Relaxed crystal structures

CoGa (Pm-3m), relaxed in PBE:
{"group": "Pm-3m", "cell": {"a": 2.885}, "sites": [["Co", "1a", 0, 0, 0], ["Ga", "1b", 0.5, 0.5, 0.5]]}

Co2GaGe2 (P3m1), relaxed in r2SCAN:
{"group": "P3m1", "cell": {"a": 3.984, "c": 4.855}, "sites": [["Ge", "1a", 0, 0, 0], ["Co", "1b", "1/3", "2/3", 0.1569], ["Co", "1c", "2/3", "1/3", 0.8708], ["Ga", "1b", "1/3", "2/3", 0.6512], ["Ge", "1c", "2/3", "1/3", 0.373]]}

CoGa2 (Cmmm), relaxed in PBE:
{"group": "Cmmm", "cell": {"a": 11.355, "b": 5.766, "c": 2.703}, "sites": [["Co", "4g", 0.1236, 0, 0], ["Ga", "4j", 0, 0.2768, 0.5], ["Ga", "4f", 0.25, 0.25, 0.5]]}

Co3Ga2Ge2 (R-3m), relaxed in r2SCAN:
{"group": "R-3m", "cell": {"a": 3.981, "c": 19.472}, "sites": [["Co", "3a", 0, 0, 0], ["Co", "6c", 0, 0, 0.2585], ["Ga", "6c", 0, 0, 0.1322], ["Ge", "6c", 0, 0, 0.3835]]}

Co5Ga4Ge3 (R-3m), relaxed in r2SCAN:
{"group": "R-3m", "cell": {"a": 3.966, "c": 34.227}, "sites": [["Co", "3a", 0, 0, 0], ["Co", "6c", 0, 0, 0.291], ["Co", "6c", 0, 0, 0.1466], ["Ga", "6c", 0, 0, 0.0759], ["Ga", "6c", 0, 0, 0.2186], ["Ge", "6c", 0, 0, 0.3622], ["Ge", "3b", 0, 0, 0.5]]}

Co3Ga3Ge (R3m), relaxed in r2SCAN:
{"group": "R3m", "cell": {"a": 3.988, "c": 19.376}, "sites": [["Co", "3a", 0, 0, 0], ["Co", "3a", 0, 0, 0.2552], ["Co", "3a", 0, 0, 0.7412], ["Ga", "3a", 0, 0, 0.1307], ["Ga", "3a", 0, 0, 0.8684], ["Ge", "3a", 0, 0, 0.3789], ["Ga", "3a", 0, 0, 0.6134]]}

Co6Ga5Ge3 (R3m), relaxed in r2SCAN:
{"group": "R3m", "cell": {"a": 3.981, "c": 38.921}, "sites": [["Co", "3a", 0, 0, 0], ["Ga", "3a", 0, 0, 0.0664], ["Co", "3a", 0, 0, 0.1282], ["Ge", "3a", 0, 0, 0.1898], ["Ge", "3a", 0, 0, 0.3083], ["Co", "3a", 0, 0, 0.3705], ["Ga", "3a", 0, 0, 0.4352], ["Co", "3a", 0, 0, 0.5008], ["Ga", "3a", 0, 0, 0.5659], ["Co", "3a", 0, 0, 0.6296], ["Ge", "3a", 0, 0, 0.6922], ["Ga", "3a", 0, 0, 0.8077], ["Co", "3a", 0, 0, 0.8717], ["Ga", "3a", 0, 0, 0.9338]]}

Co3Ga2Ge2 (R3m), relaxed in r2SCAN:
{"group": "R3m", "cell": {"a": 4.002, "c": 19.306}, "sites": [["Co", "3a", 0, 0, 0], ["Co", "3a", 0, 0, 0.2542], ["Co", "3a", 0, 0, 0.7443], ["Ga", "3a", 0, 0, 0.1299], ["Ge", "3a", 0, 0, 0.8699], ["Ge", "3a", 0, 0, 0.3793], ["Ga", "3a", 0, 0, 0.617]]}
